Relaxed structures: Cmce BaSiN2(010) on Pnma YScO3(001)

1 cell of BaSiN2(010) on 1 of YScO3(001), with [100] along [100]; the film is strained by +4.2% and +2.1% in the plane and −2.5% along its normal. The learned potential PET-MAD placed the film on the substrate, for up to three pairs of terminations. DFT then relaxed up to 6 Å on each side of the interface, with the rest of the substrate held and the rest of the film rigid, and the same atoms of each slab alone.

The interface (16 Ba, 32 N, 42 O, 14 Sc, 16 Si and 14 Y atoms), relaxed in r2SCAN+rVV10:
134
Lattice="5.7148 0 0 0 7.8883 0 0 0 53.76" pbc="T T F"
O 2.092 0.181 6.968
O 2.09 3.762 6.965
O 0.326 5.915 7.234
Y 3.076 1.974 7.705
Sc 0.224 3.983 7.749
Y 2.609 5.918 7.736
Sc 0.224 7.848 7.754
O 5.346 1.972 8.001
O 4.062 4.486 8.821
O 4.067 7.343 8.823
O 1.082 4.363 9.511
O 1.086 7.458 9.511
O 2.532 1.971 9.779
Y 5.357 5.912 10.29
Sc 2.9 3.961 10.456
Sc 2.902 7.87 10.457
Y 0.382 1.973 10.567
O 3.196 5.916 11.158
O 4.611 0.572 11.496
O 4.612 3.376 11.496
O 1.756 0.532 12.129
O 1.756 3.413 12.129
O 0.326 5.916 12.452
Y 3.221 1.972 13.051
Sc 0 0 13.154
Sc 0 3.944 13.154
Y 2.494 5.916 13.256
O 5.389 1.972 13.856
O 3.959 4.476 14.179
O 3.959 7.357 14.179
O 1.102 4.476 14.837
O 1.102 7.357 14.837
O 2.531 1.972 15.16
Y 5.351 5.916 15.76
Sc 2.857 0 15.862
Sc 2.857 3.944 15.862
Y 0.364 1.972 15.965
O 3.183 5.916 16.564
O 4.613 0.532 16.888
O 4.613 3.413 16.888
O 1.756 0.532 17.545
O 1.756 3.413 17.545
O 0.326 5.916 17.869
Y 3.221 1.972 18.468
Sc 0 0 18.571
Sc 0 3.944 18.571
Y 2.494 5.916 18.673
O 5.389 1.972 19.273
O 3.959 4.476 19.596
O 3.959 7.357 19.596
O 1.13 4.475 20.238
O 1.139 7.33 20.224
O 2.528 1.973 20.591
Y 5.32 5.9 21.121
Sc 2.839 0.046 21.257
Sc 2.83 3.903 21.318
Y 0.373 2.006 21.39
O 3.145 5.927 21.907
O 4.737 0.35 22.064
O 4.73 3.63 22.104
O 1.642 3.342 22.994
O 1.706 0.477 23.051
O 0.287 5.916 23.502
Sc 5.457 0.002 23.828
Sc 5.46 3.946 23.897
Y 2.509 6.052 23.894
Y 2.951 1.909 24.455
O 5.27 1.976 24.493
O 3.573 4.22 24.679
O 3.69 7.653 24.726
Ba 0.035 1.662 26.991
Ba 3.08 4.786 27.038
N 2.924 1.799 27.194
N 0.154 4.617 27.302
N 1.54 7.153 27.504
N 4.42 7.164 27.738
Si 2.957 0.145 27.904
Si 0.141 6.26 27.95
Si 2.937 2.34 28.953
Si 0.132 4.078 28.986
N 4.388 3.2 29.376
N 1.529 3.186 29.455
N 2.915 0.719 29.611
N 0.166 5.704 29.682
Ba 0.087 0.659 30.267
Ba 2.975 5.791 30.285
Ba 2.954 1.795 32.221
Ba 0.099 4.653 32.222
N 0.098 1.805 32.826
N 2.953 4.643 32.83
N 1.527 7.167 33.028
N 4.386 7.167 33.028
Si 0.099 0.147 33.492
Si 2.956 6.301 33.495
Si 0.097 2.357 34.522
Si 2.954 4.09 34.524
N 1.523 3.227 34.99
N 4.382 3.22 34.986
N 0.098 0.696 35.188
N 2.956 5.751 35.191
Ba 2.957 0.705 35.796
Ba 0.095 5.744 35.794
Ba 0.097 1.795 37.765
Ba 2.957 4.653 37.765
N 2.956 1.805 38.369
N 0.096 4.643 38.373
N 1.528 7.167 38.572
N 4.384 7.167 38.572
Si 2.956 0.147 39.035
Si 0.099 6.301 39.039
Si 2.955 2.357 40.066
Si 0.097 4.09 40.068
N 1.524 3.22 40.53
N 4.38 3.227 40.534
N 2.955 0.696 40.732
N 0.099 5.751 40.734
Ba 0.1 0.705 41.34
Ba 2.953 5.744 41.337
Ba 2.955 1.82 43.296
Ba 0.097 4.649 43.301
N 0.096 1.802 43.918
N 2.951 4.668 43.921
N 1.526 7.179 44.106
N 4.386 7.174 44.108
Si 0.098 0.145 44.579
Si 2.954 6.323 44.581
Si 0.096 2.329 45.636
Si 2.953 4.137 45.636
N 1.524 3.233 46.031
N 4.38 3.231 46.026
N 0.094 0.666 46.275
N 2.951 5.801 46.276
Ba 2.956 0.903 46.825
Ba 0.098 5.569 46.821

The strained slab of Cmce BaSiN2(010) alone (16 Ba, 32 N and 16 Si atoms), relaxed in r2SCAN+rVV10:
64
Lattice="5.7148 0 0 0 7.8883 0 0 0 33.6" pbc="T T F"
Ba 0.087 1.622 6.815
Ba 2.945 4.813 6.815
N 2.944 1.831 7.298
N 0.086 4.602 7.298
N 1.516 7.16 7.561
N 4.374 7.161 7.562
Si 2.944 0.172 7.944
Si 0.087 6.261 7.944
Si 2.944 2.357 8.996
Si 0.086 4.077 8.996
N 1.514 3.216 9.463
N 4.372 3.217 9.463
N 2.944 0.706 9.66
N 0.087 5.726 9.66
Ba 0.086 0.684 10.289
Ba 2.944 5.746 10.293
Ba 2.942 1.781 12.242
Ba 0.087 4.64 12.243
N 0.086 1.791 12.847
N 2.941 4.629 12.851
N 1.514 7.153 13.049
N 4.373 7.153 13.049
Si 0.086 0.133 13.513
Si 2.944 6.287 13.517
Si 0.085 2.343 14.543
Si 2.942 4.076 14.545
N 1.51 3.214 15.011
N 4.369 3.206 15.007
N 0.085 0.683 15.209
N 2.944 5.738 15.212
Ba 2.945 0.691 15.817
Ba 0.083 5.73 15.815
Ba 0.085 1.781 17.786
Ba 2.944 4.64 17.786
N 2.943 1.791 18.391
N 0.083 4.629 18.395
N 1.516 7.153 18.593
N 4.372 7.153 18.593
Si 2.943 0.133 19.056
Si 0.086 6.287 19.06
Si 2.942 2.343 20.087
Si 0.084 4.076 20.089
N 1.512 3.206 20.551
N 4.368 3.214 20.555
N 2.943 0.683 20.753
N 0.087 5.738 20.755
Ba 0.087 0.691 21.361
Ba 2.94 5.73 21.359
Ba 2.943 1.806 23.317
Ba 0.085 4.635 23.322
N 0.084 1.788 23.939
N 2.939 4.654 23.942
N 1.514 7.165 24.128
N 4.373 7.161 24.129
Si 0.085 0.132 24.601
Si 2.942 6.309 24.603
Si 0.084 2.316 25.657
Si 2.94 4.123 25.657
N 4.367 3.218 26.047
N 1.511 3.219 26.052
N 0.081 0.652 26.296
N 2.938 5.787 26.297
Ba 2.943 0.889 26.846
Ba 0.086 5.555 26.843
